Relaxed structures from a DFT study of interstitial H near the interface of pseudomorphic Al0.25Ga0.75N on GaN(0001)

They can include metastable forms and reference structures, such as a clean host or a free molecule. Learned potentials proposed many of the starting structures, and made any amorphous part.

A periodic cell (Al20Ga140HN160, net moment 1 μB), relaxed in r2SCAN:
321
Lattice="12.7344 0 0 0 11.0283 0 0 0 25.7721" pbc="T T T"
N 0.002 1.843 0.711
N 3.186 1.842 0.666
N 6.369 1.844 0.712
N 9.553 1.842 0.666
N 1.592 4.598 0.712
N 4.779 4.598 0.712
N 7.959 4.598 0.712
N 11.146 4.598 0.712
N 0.002 7.356 0.667
N 3.186 7.358 0.712
N 6.369 7.356 0.667
N 9.553 7.358 0.712
N 1.596 10.112 0.712
N 4.776 10.112 0.712
N 7.963 10.112 0.712
N 11.143 10.112 0.712
Ga 1.599 0.926 1.336
Ga 4.772 0.926 1.337
Ga 7.966 0.926 1.337
Ga 11.139 0.926 1.336
Ga 0.002 3.68 1.348
Ga 3.186 3.674 1.337
Ga 6.369 3.68 1.349
Ga 9.553 3.674 1.337
Ga 1.589 6.44 1.336
Ga 4.782 6.44 1.337
Ga 7.956 6.44 1.337
Ga 11.149 6.44 1.336
Ga 0.002 9.188 1.337
Ga 3.185 9.194 1.348
Ga 6.369 9.188 1.337
Ga 9.553 9.194 1.348
N 1.596 0.924 3.292
N 4.775 0.924 3.292
N 7.962 0.924 3.292
N 11.142 0.924 3.292
N 0.002 3.68 3.299
N 3.186 3.678 3.292
N 6.369 3.68 3.299
N 9.552 3.678 3.292
N 1.592 6.438 3.292
N 4.779 6.438 3.292
N 7.959 6.438 3.292
N 11.146 6.438 3.292
N 0.002 9.192 3.292
N 3.185 9.194 3.299
N 6.369 9.191 3.292
N 9.552 9.194 3.299
Ga 0.002 1.841 3.929
Ga 3.186 1.842 3.933
Ga 6.369 1.841 3.929
Ga 9.552 1.842 3.933
Ga 1.595 4.599 3.929
Ga 4.777 4.599 3.929
Ga 7.962 4.599 3.929
Ga 11.144 4.599 3.929
Ga 0.002 7.356 3.933
Ga 3.186 7.355 3.929
Ga 6.369 7.356 3.933
Ga 9.553 7.355 3.929
Ga 1.593 10.113 3.929
Ga 4.778 10.113 3.929
Ga 7.96 10.113 3.929
Ga 11.145 10.113 3.929
N 0.002 1.841 5.884
N 3.186 1.842 5.886
N 6.369 1.842 5.884
N 9.552 1.842 5.886
N 1.594 4.599 5.883
N 4.777 4.599 5.885
N 7.961 4.599 5.885
N 11.144 4.599 5.883
N 0.002 7.355 5.886
N 3.186 7.355 5.884
N 6.369 7.356 5.887
N 9.552 7.355 5.884
N 1.594 10.113 5.884
N 4.778 10.113 5.884
N 7.96 10.113 5.884
N 11.144 10.113 5.884
Ga 1.593 0.923 6.52
Ga 4.778 0.922 6.521
Ga 7.96 0.922 6.521
Ga 11.144 0.923 6.52
Ga 0.002 3.68 6.52
Ga 3.185 3.681 6.521
Ga 6.369 3.68 6.522
Ga 9.552 3.681 6.521
Ga 1.595 6.436 6.521
Ga 4.777 6.437 6.522
Ga 7.961 6.437 6.522
Ga 11.143 6.436 6.521
Ga 0.002 9.194 6.52
Ga 3.186 9.194 6.521
Ga 6.369 9.194 6.522
Ga 9.552 9.194 6.521
N 1.594 0.923 8.474
N 4.778 0.922 8.474
N 7.959 0.922 8.474
N 11.143 0.923 8.474
N 0.002 3.681 8.476
N 3.186 3.681 8.474
N 6.369 3.68 8.478
N 9.552 3.681 8.474
N 1.595 6.436 8.475
N 4.777 6.437 8.477
N 7.96 6.437 8.477
N 11.143 6.436 8.475
N 0.002 9.193 8.474
N 3.186 9.193 8.477
N 6.369 9.194 8.477
N 9.551 9.193 8.477
Ga 0.002 1.841 9.109
Ga 3.187 1.843 9.107
Ga 6.369 1.841 9.114
Ga 9.55 1.843 9.107
Ga 1.595 4.599 9.114
Ga 4.776 4.6 9.114
Ga 7.962 4.6 9.114
Ga 11.143 4.599 9.114
Ga 0.002 7.353 9.107
Ga 3.185 7.354 9.114
Ga 6.369 7.356 9.112
Ga 9.553 7.354 9.114
Ga 1.593 10.113 9.109
Ga 4.778 10.114 9.114
Ga 7.96 10.114 9.114
Ga 11.145 10.113 9.109
N 0.002 1.839 11.063
N 3.19 1.844 11.057
N 6.369 1.84 11.069
N 9.548 1.844 11.057
N 1.596 4.598 11.07
N 4.775 4.602 11.07
N 7.963 4.601 11.07
N 11.142 4.598 11.07
N 0.002 7.349 11.058
N 3.185 7.353 11.07
N 6.369 7.357 11.065
N 9.553 7.353 11.07
N 1.592 10.114 11.064
N 4.779 10.114 11.07
N 7.959 10.114 11.07
N 11.146 10.114 11.064
Ga 1.599 0.925 11.694
Ga 4.776 0.924 11.708
Ga 7.962 0.924 11.708
Ga 11.139 0.925 11.694
Ga 0.002 3.677 11.698
Ga 3.186 3.678 11.708
Ga 6.369 3.681 11.698
Ga 9.551 3.678 11.708
Ga 1.592 6.436 11.708
Ga 4.779 6.439 11.709
Ga 7.959 6.439 11.709
Ga 11.146 6.436 11.708
Ga 0.002 9.187 11.695
Ga 3.184 9.194 11.698
Ga 6.369 9.193 11.71
Ga 9.554 9.195 11.698
N 1.648 0.954 13.645
N 11.09 0.954 13.644
N 0.001 3.675 13.647
N 6.369 3.681 13.645
N 0.002 9.13 13.645
N 3.183 9.195 13.647
N 9.555 9.195 13.647
N 4.75 0.941 13.668
N 7.987 0.941 13.668
N 3.189 3.647 13.668
N 9.548 3.647 13.668
N 1.564 6.449 13.669
N 11.173 6.449 13.669
N 4.808 6.457 13.669
N 7.929 6.457 13.669
N 6.369 9.159 13.67
Ga 0.002 1.832 14.282
Al 3.194 1.846 14.27
Ga 6.369 1.843 14.286
Al 9.544 1.846 14.27
Ga 1.594 4.594 14.286
Ga 4.779 4.602 14.286
Ga 7.959 4.602 14.286
Ga 11.143 4.594 14.286
Al 0.002 7.345 14.271
Ga 3.184 7.357 14.286
Al 6.369 7.358 14.274
Ga 9.554 7.357 14.286
Ga 1.587 10.117 14.281
Ga 4.776 10.113 14.286
Ga 7.962 10.114 14.286
Ga 11.152 10.117 14.282
H 0.002 0.003 15.092
N 3.186 1.842 16.166
N 9.552 1.842 16.166
N 6.369 1.877 16.243
N 1.564 4.584 16.244
N 4.809 4.58 16.243
N 7.929 4.58 16.243
N 11.173 4.584 16.244
N 0.002 7.356 16.167
N 3.189 7.389 16.243
N 6.369 7.355 16.168
N 9.549 7.389 16.243
N 4.749 10.095 16.243
N 7.988 10.095 16.243
N 0.002 1.895 16.263
N 1.64 10.086 16.262
N 11.097 10.086 16.263
Ga 4.771 0.926 16.848
Ga 7.966 0.926 16.848
Ga 3.185 3.673 16.848
Al 6.369 3.679 16.843
Ga 9.552 3.673 16.848
Ga 1.589 6.443 16.848
Ga 4.785 6.438 16.848
Ga 7.953 6.438 16.848
Ga 11.148 6.443 16.848
Ga 6.369 9.186 16.848
Ga 1.605 0.929 16.857
Ga 11.133 0.929 16.857
Al 0.002 3.695 16.851
Ga 0.001 9.182 16.857
Al 3.198 9.187 16.851
Al 9.539 9.187 16.851
N 0.002 3.685 18.741
N 6.369 3.679 18.735
N 3.189 9.192 18.741
N 9.548 9.192 18.741
N 1.628 0.943 18.811
N 4.744 0.941 18.805
N 7.994 0.942 18.805
N 11.11 0.942 18.811
N 3.185 3.642 18.805
N 9.552 3.642 18.805
N 1.561 6.457 18.805
N 4.811 6.455 18.805
N 7.927 6.455 18.805
N 11.177 6.457 18.806
N 0.002 9.155 18.811
N 6.369 9.155 18.806
Al 3.187 1.842 19.412
Ga 6.369 1.848 19.41
Al 9.551 1.842 19.412
Ga 0.002 1.851 19.411
Ga 1.589 4.597 19.413
Ga 4.783 4.595 19.41
Ga 7.954 4.595 19.41
Ga 11.148 4.597 19.413
Al 0.002 7.355 19.412
Ga 3.187 7.361 19.413
Al 6.369 7.355 19.41
Ga 9.551 7.361 19.413
Ga 1.601 10.109 19.411
Ga 4.773 10.11 19.413
Ga 7.964 10.11 19.413
Ga 11.136 10.108 19.411
N 3.186 1.842 21.299
N 9.552 1.842 21.299
N 0.002 7.355 21.3
N 6.369 7.356 21.298
N 0.002 1.88 21.369
N 6.369 1.88 21.368
N 1.561 4.58 21.369
N 4.81 4.58 21.368
N 7.928 4.58 21.368
N 11.177 4.58 21.369
N 3.186 7.393 21.37
N 9.552 7.393 21.37
N 1.627 10.094 21.369
N 4.745 10.094 21.37
N 7.993 10.094 21.37
N 11.111 10.094 21.369
Ga 1.6 0.927 21.972
Ga 4.771 0.927 21.974
Ga 7.967 0.927 21.974
Ga 11.138 0.926 21.972
Al 0.002 3.68 21.974
Ga 3.186 3.672 21.974
Al 6.369 3.68 21.973
Ga 9.552 3.672 21.974
Ga 1.587 6.441 21.974
Ga 4.784 6.44 21.973
Ga 7.954 6.44 21.973
Ga 11.151 6.441 21.974
Ga 0.002 9.186 21.973
Al 3.186 9.194 21.974
Ga 6.369 9.186 21.974
Al 9.552 9.194 21.974
N 1.629 0.943 23.929
N 4.743 0.943 23.929
N 7.996 0.943 23.929
N 11.11 0.943 23.929
N 3.185 3.639 23.929
N 9.552 3.639 23.929
N 0.002 3.68 23.866
N 6.369 3.68 23.866
N 1.559 6.457 23.93
N 4.812 6.457 23.929
N 7.926 6.457 23.929
N 11.179 6.457 23.93
N 0.002 9.154 23.929
N 3.185 9.194 23.866
N 6.369 9.153 23.929
N 9.552 9.194 23.866
Ga 0.002 1.846 24.531
Al 3.186 1.842 24.541
Ga 6.369 1.846 24.532
Al 9.553 1.842 24.541
Ga 1.59 4.596 24.532
Ga 4.781 4.596 24.532
Ga 7.957 4.596 24.532
Ga 11.148 4.596 24.532
Al 0.002 7.356 24.541
Ga 3.186 7.36 24.532
Al 6.369 7.356 24.541
Ga 9.553 7.36 24.532
Ga 1.597 10.111 24.532
Ga 4.774 10.111 24.532
Ga 7.965 10.111 24.532
Ga 11.141 10.111 24.532

A periodic cell (Al20Ga140HN160, charge +1), relaxed in r2SCAN:
321
Lattice="12.7344 0 0 0 11.0283 0 0 0 25.7721" pbc="T T T"
N 3.182 1.838 0.67
N 6.365 1.839 0.715
N 9.549 1.838 0.67
N 12.733 1.84 0.715
N 1.589 4.594 0.715
N 4.775 4.594 0.715
N 7.955 4.594 0.714
N 11.142 4.594 0.714
N 3.182 7.353 0.714
N 6.365 7.351 0.668
N 9.549 7.354 0.713
N 12.733 7.351 0.668
N 1.591 10.108 0.715
N 4.772 10.108 0.715
N 7.959 10.107 0.715
N 11.139 10.107 0.715
Ga 1.595 0.921 1.342
Ga 4.768 0.921 1.342
Ga 7.962 0.921 1.341
Ga 11.135 0.921 1.341
Ga 3.182 3.67 1.342
Ga 9.549 3.67 1.341
Ga 1.584 6.436 1.341
Ga 4.779 6.436 1.341
Ga 7.952 6.436 1.34
Ga 11.146 6.436 1.34
Ga 6.365 9.183 1.341
Ga 12.732 9.183 1.341
Ga 6.365 3.676 1.353
Ga 12.732 3.676 1.353
Ga 3.182 9.19 1.353
Ga 9.549 9.189 1.352
N 1.592 0.921 3.296
N 4.771 0.921 3.296
N 7.959 0.921 3.295
N 11.139 0.921 3.295
N 3.182 3.675 3.296
N 6.365 3.677 3.303
N 9.549 3.675 3.295
N 12.732 3.677 3.303
N 1.588 6.435 3.295
N 4.775 6.435 3.295
N 7.955 6.435 3.294
N 11.142 6.435 3.294
N 3.182 9.191 3.303
N 6.365 9.189 3.295
N 9.549 9.191 3.302
N 12.732 9.189 3.295
Ga 3.182 1.839 3.935
Ga 6.365 1.838 3.931
Ga 9.549 1.839 3.934
Ga 12.732 1.838 3.931
Ga 1.591 4.596 3.931
Ga 4.773 4.596 3.931
Ga 7.958 4.597 3.93
Ga 11.14 4.597 3.93
Ga 3.182 7.352 3.931
Ga 6.365 7.353 3.934
Ga 9.549 7.352 3.931
Ga 12.732 7.353 3.934
Ga 1.589 10.11 3.931
Ga 4.774 10.11 3.931
Ga 7.956 10.11 3.931
Ga 11.141 10.11 3.931
N 3.182 1.84 5.891
N 6.365 1.839 5.887
N 9.549 1.84 5.888
N 12.733 1.839 5.888
N 1.59 4.598 5.888
N 4.773 4.598 5.888
N 7.958 4.597 5.886
N 11.14 4.597 5.886
N 3.182 7.354 5.887
N 6.366 7.354 5.889
N 9.549 7.354 5.887
N 12.732 7.354 5.888
N 1.589 10.111 5.888
N 4.774 10.111 5.888
N 7.957 10.111 5.886
N 11.141 10.111 5.886
Ga 1.589 0.921 6.52
Ga 4.774 0.921 6.52
Ga 7.957 0.92 6.519
Ga 11.14 0.92 6.519
Ga 3.182 3.679 6.52
Ga 6.366 3.678 6.518
Ga 9.549 3.679 6.519
Ga 12.732 3.678 6.518
Ga 1.59 6.436 6.519
Ga 4.773 6.436 6.519
Ga 7.958 6.435 6.52
Ga 11.14 6.435 6.52
Ga 3.182 9.192 6.519
Ga 6.366 9.192 6.519
Ga 9.549 9.192 6.519
Ga 12.732 9.192 6.519
N 1.589 0.922 8.479
N 4.774 0.922 8.479
N 7.958 0.921 8.476
N 11.14 0.921 8.476
N 3.182 3.68 8.479
N 6.367 3.68 8.478
N 9.549 3.679 8.476
N 12.731 3.68 8.478
N 1.59 6.438 8.477
N 4.773 6.438 8.477
N 7.957 6.436 8.477
N 11.14 6.436 8.477
N 3.182 9.193 8.479
N 6.366 9.193 8.477
N 9.549 9.193 8.479
N 12.732 9.193 8.477
Ga 3.182 1.841 9.104
Ga 6.368 1.841 9.104
Ga 9.549 1.841 9.105
Ga 12.73 1.841 9.104
Ga 1.588 4.601 9.104
Ga 4.776 4.601 9.104
Ga 7.96 4.599 9.108
Ga 11.138 4.599 9.108
Ga 3.182 7.354 9.109
Ga 6.367 7.356 9.106
Ga 9.549 7.354 9.109
Ga 12.731 7.356 9.106
Ga 1.588 10.111 9.106
Ga 4.775 10.111 9.106
Ga 7.957 10.113 9.108
Ga 11.141 10.113 9.108
N 3.182 1.844 11.069
N 6.37 1.841 11.065
N 9.549 1.842 11.063
N 12.728 1.841 11.065
N 1.588 4.604 11.065
N 4.776 4.604 11.065
N 7.961 4.601 11.068
N 11.137 4.601 11.068
N 3.182 7.355 11.071
N 6.367 7.356 11.064
N 9.549 7.353 11.069
N 12.731 7.356 11.064
N 1.587 10.111 11.068
N 4.777 10.111 11.068
N 7.956 10.114 11.069
N 11.142 10.114 11.069
Ga 1.582 0.92 11.683
Ga 4.781 0.92 11.682
Ga 7.962 0.922 11.699
Ga 11.136 0.922 11.699
Ga 3.182 3.692 11.675
Ga 6.369 3.681 11.686
Ga 9.549 3.678 11.7
Ga 12.729 3.681 11.686
Ga 1.586 6.442 11.699
Ga 4.777 6.442 11.699
Ga 7.957 6.438 11.701
Ga 11.141 6.438 11.701
Ga 3.182 9.195 11.691
Ga 6.369 9.191 11.699
Ga 9.549 9.193 11.69
Ga 12.729 9.191 11.7
N 6.367 3.68 13.641
N 12.731 3.68 13.641
N 3.182 9.2 13.649
N 9.549 9.193 13.642
N 1.617 0.945 13.654
N 4.746 0.945 13.653
N 7.989 0.939 13.665
N 11.109 0.939 13.665
N 9.549 3.644 13.665
N 3.182 3.67 13.65
N 1.559 6.458 13.667
N 4.805 6.458 13.667
N 7.926 6.455 13.665
N 11.171 6.455 13.665
N 6.367 9.159 13.667
N 12.731 9.159 13.667
Al 3.182 1.875 14.141
Ga 6.372 1.843 14.268
Al 9.549 1.843 14.263
Ga 12.726 1.843 14.268
Ga 1.581 4.605 14.263
Ga 4.782 4.605 14.263
Ga 7.961 4.601 14.277
Ga 11.137 4.601 14.277
Ga 3.182 7.358 14.277
Al 6.369 7.355 14.264
Ga 9.549 7.356 14.278
Al 12.729 7.355 14.264
Ga 1.581 10.112 14.269
Ga 4.782 10.112 14.269
Ga 7.961 10.112 14.278
Ga 11.137 10.112 14.278
H 3.183 0.699 15.849
N 3.182 1.702 16.098
N 9.549 1.844 16.16
N 6.395 1.884 16.234
N 12.703 1.884 16.234
N 1.564 4.553 16.23
N 4.799 4.554 16.23
N 7.927 4.582 16.237
N 11.171 4.582 16.237
N 0.001 7.345 16.162
N 6.363 7.345 16.162
N 3.182 7.388 16.239
N 9.549 7.389 16.237
N 1.62 10.107 16.243
N 4.743 10.107 16.243
N 7.988 10.091 16.239
N 11.11 10.091 16.239
Ga 7.988 0.918 16.849
Ga 11.11 0.918 16.849
Al 6.381 3.68 16.845
Ga 9.549 3.674 16.846
Al 12.716 3.68 16.845
Ga 1.582 6.441 16.845
Ga 4.782 6.441 16.845
Ga 7.956 6.437 16.846
Ga 11.142 6.437 16.846
Ga 6.373 9.171 16.846
Al 9.549 9.186 16.842
Ga 12.724 9.171 16.846
Ga 1.453 0.901 16.92
Ga 4.911 0.901 16.92
Ga 3.182 3.75 16.874
Al 3.182 9.187 16.852
N 6.367 3.672 18.732
N 12.73 3.672 18.732
N 3.181 9.187 18.737
N 9.549 9.188 18.732
N 1.612 0.936 18.826
N 4.752 0.936 18.826
N 7.991 0.935 18.803
N 11.106 0.935 18.803
N 3.182 3.616 18.787
N 9.549 3.635 18.801
N 1.558 6.442 18.797
N 4.805 6.442 18.797
N 7.924 6.45 18.8
N 11.173 6.451 18.8
N -0.001 9.148 18.799
N 6.364 9.147 18.799
Al 3.182 1.826 19.421
Al 9.549 1.837 19.415
Ga 6.385 1.851 19.437
Ga 12.713 1.851 19.437
Ga 1.573 4.587 19.418
Ga 4.79 4.587 19.418
Ga 7.956 4.593 19.414
Ga 11.142 4.593 19.414
Al 6.367 7.346 19.41
Al 12.731 7.346 19.41
Ga 3.182 7.351 19.415
Ga 9.549 7.358 19.413
Ga 1.593 10.089 19.428
Ga 4.77 10.088 19.428
Ga 7.965 10.101 19.415
Ga 11.133 10.101 19.415
N 3.182 1.834 21.298
N 9.549 1.836 21.299
N 0 7.349 21.295
N 6.364 7.349 21.295
N 6.368 1.875 21.378
N 12.73 1.875 21.378
N 1.559 4.57 21.364
N 4.804 4.57 21.364
N 7.924 4.574 21.366
N 11.174 4.574 21.366
N 3.182 7.386 21.365
N 9.549 7.388 21.366
N 1.623 10.086 21.373
N 4.74 10.086 21.372
N 7.989 10.088 21.367
N 11.108 10.087 21.367
Ga 1.595 0.919 21.984
Ga 4.768 0.919 21.984
Ga 7.967 0.918 21.984
Ga 11.13 0.918 21.984
Ga 3.182 3.664 21.983
Al 6.367 3.676 21.983
Ga 9.549 3.667 21.979
Al 12.73 3.676 21.983
Ga 1.583 6.434 21.978
Ga 4.78 6.434 21.978
Ga 7.951 6.435 21.977
Ga 11.147 6.435 21.977
Al 3.182 9.185 21.983
Ga 6.368 9.178 21.981
Al 9.549 9.187 21.977
Ga 12.73 9.178 21.981
N 1.625 0.937 23.932
N 4.738 0.937 23.931
N 7.992 0.937 23.932
N 11.105 0.937 23.932
N 3.182 3.634 23.93
N 9.549 3.634 23.93
N 6.365 3.676 23.869
N 12.733 3.676 23.869
N 1.555 6.45 23.928
N 4.808 6.451 23.928
N 7.922 6.452 23.928
N 11.175 6.452 23.928
N 6.365 9.148 23.93
N 12.732 9.148 23.93
N 3.181 9.188 23.869
N 9.549 9.189 23.866
Al 3.182 1.836 24.548
Ga 6.366 1.841 24.539
Al 9.549 1.837 24.547
Ga 12.732 1.841 24.539
Ga 1.586 4.591 24.54
Ga 4.777 4.591 24.54
Ga 7.954 4.592 24.538
Ga 11.144 4.592 24.538
Al 6.365 7.35 24.545
Al 12.732 7.35 24.545
Ga 3.182 7.354 24.538
Ga 9.549 7.355 24.536
Ga 1.593 10.104 24.539
Ga 4.77 10.104 24.539
Ga 7.962 10.104 24.539
Ga 11.136 10.104 24.539

A periodic cell (Al20Ga140HN160, charge +1), relaxed in r2SCAN:
321
Lattice="12.7344 0 0 0 11.0283 0 0 0 25.7721" pbc="T T T"
N -0.001 1.841 0.715
N 3.183 1.839 0.671
N 6.367 1.841 0.715
N 9.55 1.839 0.669
N 1.59 4.595 0.716
N 4.777 4.595 0.716
N 7.957 4.595 0.714
N 11.143 4.596 0.715
N 0 7.354 0.67
N 3.183 7.355 0.715
N 6.367 7.353 0.669
N 9.551 7.355 0.713
N 1.593 10.109 0.716
N 4.774 10.109 0.715
N 7.961 10.109 0.714
N 11.141 10.109 0.715
Ga 1.596 0.923 1.342
Ga 4.77 0.923 1.342
Ga 7.963 0.923 1.341
Ga 11.136 0.923 1.341
Ga 3.183 3.671 1.342
Ga 9.55 3.671 1.341
Ga 1.586 6.437 1.342
Ga 4.78 6.437 1.341
Ga 7.954 6.437 1.34
Ga 11.147 6.437 1.341
Ga -0.001 9.185 1.342
Ga 6.367 9.185 1.341
Ga 6.367 3.677 1.353
Ga 12.733 3.677 1.353
Ga 3.183 9.191 1.354
Ga 9.55 9.191 1.353
N 1.591 0.92 3.297
N 4.771 0.92 3.296
N 7.959 0.92 3.295
N 11.139 0.92 3.296
N 3.182 3.674 3.296
N 6.365 3.676 3.303
N 9.548 3.674 3.295
N 12.732 3.676 3.303
N 1.588 6.434 3.296
N 4.775 6.434 3.296
N 7.955 6.434 3.295
N 11.142 6.434 3.296
N 3.182 9.19 3.304
N 6.365 9.188 3.295
N 9.549 9.19 3.303
N 12.732 9.188 3.297
Ga 3.182 1.838 3.935
Ga 6.365 1.837 3.931
Ga 9.548 1.838 3.934
Ga 12.732 1.837 3.931
Ga 1.591 4.595 3.931
Ga 4.773 4.595 3.931
Ga 7.958 4.596 3.931
Ga 11.139 4.595 3.931
Ga 3.182 7.351 3.932
Ga 6.365 7.352 3.934
Ga 9.548 7.351 3.931
Ga 12.732 7.352 3.935
Ga 1.589 10.11 3.932
Ga 4.774 10.11 3.932
Ga 7.956 10.11 3.931
Ga 11.141 10.11 3.932
N 3.18 1.837 5.89
N 6.364 1.837 5.887
N 9.547 1.837 5.889
N 12.731 1.837 5.888
N 1.589 4.594 5.887
N 4.772 4.594 5.887
N 7.956 4.594 5.887
N 11.139 4.594 5.887
N 3.181 7.351 5.888
N 6.364 7.351 5.889
N 9.547 7.351 5.887
N 12.731 7.351 5.89
N 1.588 10.108 5.889
N 4.772 10.108 5.888
N 7.955 10.109 5.887
N 11.139 10.108 5.888
Ga 1.588 0.918 6.521
Ga 4.773 0.918 6.52
Ga 7.954 0.918 6.52
Ga 11.138 0.919 6.518
Ga 3.18 3.676 6.52
Ga 6.364 3.675 6.52
Ga 9.547 3.676 6.52
Ga 12.731 3.676 6.519
Ga 1.589 6.431 6.518
Ga 4.772 6.431 6.52
Ga 7.956 6.432 6.52
Ga 11.137 6.431 6.519
Ga 3.18 9.189 6.52
Ga 6.364 9.189 6.52
Ga 9.546 9.189 6.519
Ga 12.73 9.19 6.52
N 1.587 0.917 8.48
N 4.771 0.917 8.477
N 7.953 0.917 8.478
N 11.136 0.919 8.476
N 3.179 3.675 8.477
N 6.362 3.674 8.48
N 9.545 3.675 8.477
N 12.729 3.675 8.479
N 1.588 6.43 8.476
N 4.772 6.43 8.477
N 7.954 6.431 8.477
N 11.136 6.43 8.476
N 3.179 9.188 8.482
N 6.362 9.188 8.477
N 9.544 9.188 8.478
N 12.729 9.188 8.48
Ga 3.181 1.837 9.104
Ga 6.362 1.835 9.11
Ga 9.544 1.837 9.106
Ga 12.727 1.837 9.105
Ga 1.588 4.593 9.108
Ga 4.771 4.593 9.109
Ga 7.955 4.594 9.109
Ga 11.135 4.594 9.108
Ga 3.18 7.346 9.105
Ga 9.545 7.349 9.108
Ga 12.729 7.346 9.1
Ga 6.363 7.35 9.107
Ga 1.586 10.108 9.107
Ga 4.774 10.109 9.106
Ga 7.952 10.109 9.108
Ga 11.134 10.11 9.102
N 3.18 1.837 11.064
N 6.36 1.833 11.071
N 9.543 1.837 11.063
N 12.725 1.836 11.066
N 1.589 4.593 11.069
N 4.769 4.593 11.07
N 7.955 4.594 11.069
N 11.133 4.594 11.069
N 3.18 7.342 11.066
N 6.362 7.35 11.064
N 9.545 7.348 11.069
N 12.728 7.343 11.059
N 1.582 10.106 11.076
N 4.774 10.109 11.068
N 7.949 10.11 11.069
N 11.132 10.111 11.064
Ga 1.586 0.928 11.683
Ga 4.769 0.918 11.703
Ga 7.953 0.918 11.702
Ga 11.131 0.921 11.696
Ga 3.179 3.674 11.7
Ga 6.363 3.673 11.692
Ga 9.543 3.673 11.701
Ga 12.727 3.677 11.689
Ga 1.586 6.429 11.698
Ga 4.775 6.429 11.701
Ga 7.952 6.431 11.702
Ga 11.135 6.429 11.699
Ga 3.188 9.18 11.673
Ga 6.363 9.185 11.7
Ga 9.54 9.187 11.687
Ga 12.713 9.178 11.669
N 6.362 3.672 13.643
N 12.728 3.675 13.642
N 12.701 9.139 13.647
N 3.178 9.18 13.634
N 9.54 9.189 13.641
N 1.61 0.931 13.66
N 4.733 0.932 13.673
N 7.982 0.936 13.667
N 11.103 0.938 13.665
N 3.176 3.638 13.668
N 9.545 3.639 13.666
N 1.557 6.448 13.665
N 4.803 6.447 13.667
N 7.924 6.449 13.666
N 11.168 6.448 13.666
N 6.361 9.15 13.667
Ga 1.551 10.082 14.129
Al 3.175 1.841 14.26
Ga 6.36 1.836 14.28
Al 9.54 1.84 14.266
Ga 12.722 1.841 14.271
Ga 1.586 4.592 14.278
Ga 4.774 4.59 14.277
Ga 7.953 4.593 14.28
Ga 11.134 4.594 14.275
Ga 3.183 7.34 14.276
Al 6.365 7.348 14.268
Al 12.728 7.34 14.254
Ga 9.544 7.35 14.276
Ga 4.776 10.102 14.273
Ga 7.951 10.11 14.276
Ga 11.122 10.114 14.262
H 2.557 10.695 15.864
N 3.164 1.825 16.169
N 9.543 1.843 16.163
N 6.359 1.869 16.24
N 12.704 1.897 16.236
N 1.557 4.575 16.239
N 4.808 4.566 16.236
N 7.925 4.578 16.238
N 11.167 4.593 16.235
N 0.021 7.371 16.156
N 3.194 7.357 16.239
N 6.37 7.351 16.164
N 9.555 7.396 16.236
N 1.746 10.146 16.194
N 4.738 10.082 16.243
N 7.993 10.096 16.236
N 11.125 10.104 16.229
Ga 7.959 0.926 16.848
Ga 3.188 3.678 16.847
Al 6.37 3.671 16.843
Ga 9.545 3.676 16.847
Al 12.718 3.702 16.844
Ga 4.801 6.414 16.85
Ga 7.957 6.436 16.846
Ga 11.142 6.442 16.845
Ga 6.381 9.18 16.847
Al 9.544 9.194 16.839
Ga 4.773 0.922 16.86
Ga 11.116 0.938 16.853
Ga 1.541 1.064 16.928
Ga 1.594 6.424 16.853
Al 3.26 9.098 16.9
Ga 12.661 9.15 16.863
N 6.369 3.675 18.732
N 12.733 3.68 18.733
N 9.561 9.196 18.727
N 4.74 0.937 18.808
N 7.992 0.941 18.801
N 11.109 0.944 18.803
N 1.618 0.951 18.833
N 3.185 3.638 18.801
N 9.553 3.643 18.801
N 4.814 6.449 18.803
N 1.564 6.451 18.803
N 7.932 6.456 18.8
N 11.184 6.463 18.796
N 0.021 9.165 18.78
N 3.193 9.179 18.756
N 6.373 9.153 18.8
Al 3.194 1.847 19.428
Ga 6.371 1.847 19.417
Al 9.546 1.845 19.413
Ga 12.715 1.861 19.44
Ga 1.587 4.59 19.418
Ga 4.787 4.589 19.417
Ga 7.954 4.595 19.413
Ga 11.147 4.6 19.415
Ga 3.192 7.341 19.433
Al 0.01 7.351 19.412
Al 6.374 7.352 19.412
Ga 9.554 7.364 19.412
Ga 1.613 10.11 19.424
Ga 4.785 10.108 19.427
Ga 7.97 10.11 19.413
Ga 11.136 10.117 19.417
N 3.186 1.841 21.306
N 9.552 1.841 21.297
N 0.004 7.36 21.292
N 6.37 7.354 21.297
N 6.369 1.877 21.368
N 12.732 1.881 21.379
N 1.56 4.578 21.369
N 4.81 4.577 21.368
N 7.927 4.578 21.366
N 11.177 4.582 21.366
N 3.187 7.389 21.376
N 9.554 7.394 21.363
N 1.629 10.094 21.367
N 4.747 10.092 21.373
N 7.996 10.092 21.365
N 11.116 10.092 21.363
Ga 1.6 0.927 21.985
Ga 4.773 0.925 21.984
Ga 7.967 0.925 21.979
Ga 11.133 0.925 21.984
Al 0 3.683 21.984
Ga 3.185 3.673 21.984
Al 6.37 3.678 21.978
Ga 9.552 3.672 21.978
Ga 1.586 6.438 21.983
Ga 4.789 6.436 21.983
Ga 7.955 6.439 21.977
Ga 11.151 6.442 21.977
Ga 0.003 9.186 21.983
Al 3.188 9.191 21.982
Ga 6.373 9.183 21.98
Al 9.553 9.192 21.977
N 1.627 0.941 23.933
N 4.741 0.941 23.933
N 7.995 0.941 23.929
N 11.107 0.94 23.932
N 3.184 3.638 23.933
N 9.552 3.638 23.929
N 0 3.679 23.87
N 6.368 3.678 23.867
N 1.557 6.455 23.931
N 4.812 6.454 23.932
N 7.926 6.455 23.928
N 11.179 6.457 23.928
N 0.002 9.152 23.93
N 3.184 9.192 23.869
N 6.369 9.151 23.93
N 9.553 9.193 23.864
Ga 0 1.845 24.539
Al 3.185 1.84 24.548
Ga 6.369 1.845 24.538
Al 9.55 1.84 24.546
Ga 1.588 4.595 24.541
Ga 4.781 4.594 24.54
Ga 7.956 4.595 24.537
Ga 11.146 4.596 24.538
Al 0.001 7.354 24.547
Ga 3.185 7.358 24.539
Al 6.369 7.353 24.546
Ga 9.552 7.359 24.536
Ga 1.597 10.109 24.541
Ga 4.773 10.108 24.539
Ga 7.965 10.109 24.537
Ga 11.139 10.108 24.54
